Relaxed structures: Si/Si0.375Ge0.625 on Ge(001)

Each layer is strained to the substrate's lattice, and an alloy is one quasirandom cell.

A superlattice of the two layers (Ge28Si68), relaxed in r2SCAN:
96
Lattice="7.9903 0 0 0 7.9903 0 0 0 32.2801" pbc="T T T"
Si 4.001 4.019 0.643
Si 7.983 3.996 0.658
Si 3.995 7.965 0.655
Si 7.988 7.987 0.669
Si 2 0.001 1.969
Si 2 3.993 1.957
Si 5.989 4.005 1.97
Si 5.989 7.98 1.972
Si 2 1.999 3.284
Si 5.989 1.998 3.279
Si 1.997 5.99 3.282
Si 5.992 5.992 3.296
Si 3.995 1.998 4.603
Si 7.989 1.998 4.599
Si 0.002 5.992 4.606
Si 3.992 5.992 4.606
Si 0 0.001 5.92
Si 3.994 0 5.921
Si 0 3.993 5.921
Si 3.994 3.994 5.922
Si 1.997 0.001 7.239
Si 5.993 0 7.238
Si 1.997 3.994 7.239
Si 5.993 3.995 7.239
Si 1.997 1.998 8.556
Si 5.992 1.998 8.557
Si 1.997 5.993 8.556
Si 5.992 5.992 8.557
Si 0.001 1.998 9.873
Si 3.994 1.998 9.874
Si 0 5.992 9.874
Si 3.995 5.992 9.875
Si 0 0.001 11.189
Si 3.995 0.001 11.191
Si 0.002 3.995 11.193
Si 3.993 3.995 11.194
Si 1.997 0 12.507
Si 5.994 0.003 12.506
Si 1.997 3.996 12.517
Si 5.994 3.993 12.507
Si 1.994 1.992 13.829
Si 5.997 1.998 13.83
Si 1.996 5.999 13.835
Si 5.995 5.993 13.816
Si 3.994 1.994 15.142
Si 4.006 5.998 15.138
Si 7.981 5.998 15.141
Si 0.002 1.994 15.154
Si 0 4.003 16.446
Si 3.997 3.997 16.437
Si 4.02 0 16.464
Si 7.968 7.984 16.472
Si 5.992 0.019 17.805
Ge 2.001 4.028 17.802
Ge 5.991 3.975 17.802
Ge 2.002 7.959 17.815
Ge 1.997 2.004 19.189
Si 5.993 1.972 19.157
Si 2.024 5.987 19.212
Ge 5.967 6.019 19.191
Ge 4.031 1.998 20.551
Ge 7.954 1.998 20.561
Ge 0.025 5.991 20.572
Si 3.973 5.991 20.561
Ge 3.99 7.967 21.937
Ge 0.005 0.004 21.98
Ge 4.023 4.018 21.956
Ge 7.963 3.99 21.997
Ge 2.012 0.029 23.384
Ge 2.012 3.967 23.383
Si 5.979 4.003 23.359
Ge 5.978 7.982 23.36
Ge 5.961 2.026 24.742
Si 2.029 1.995 24.772
Ge 2.025 5.996 24.78
Ge 5.964 5.963 24.75
Ge 0.024 1.999 26.132
Si 3.974 1.999 26.128
Si 4.007 5.991 26.152
Ge 7.977 5.992 26.156
Si 3.991 3.991 27.445
Si 4.022 0.005 27.456
Si 7.964 0.002 27.506
Si 0.004 3.994 27.495
Si 5.981 0.027 28.822
Ge 2.011 4.027 28.833
Ge 5.98 3.966 28.823
Ge 2.011 7.959 28.823
Ge 2.004 1.995 30.208
Si 5.985 1.971 30.187
Si 2.03 5.996 30.229
Ge 5.959 6.019 30.199
Ge 4.026 1.991 31.591
Ge 7.958 1.991 31.581
Ge 0.021 5.997 31.578
Si 3.976 5.998 31.587
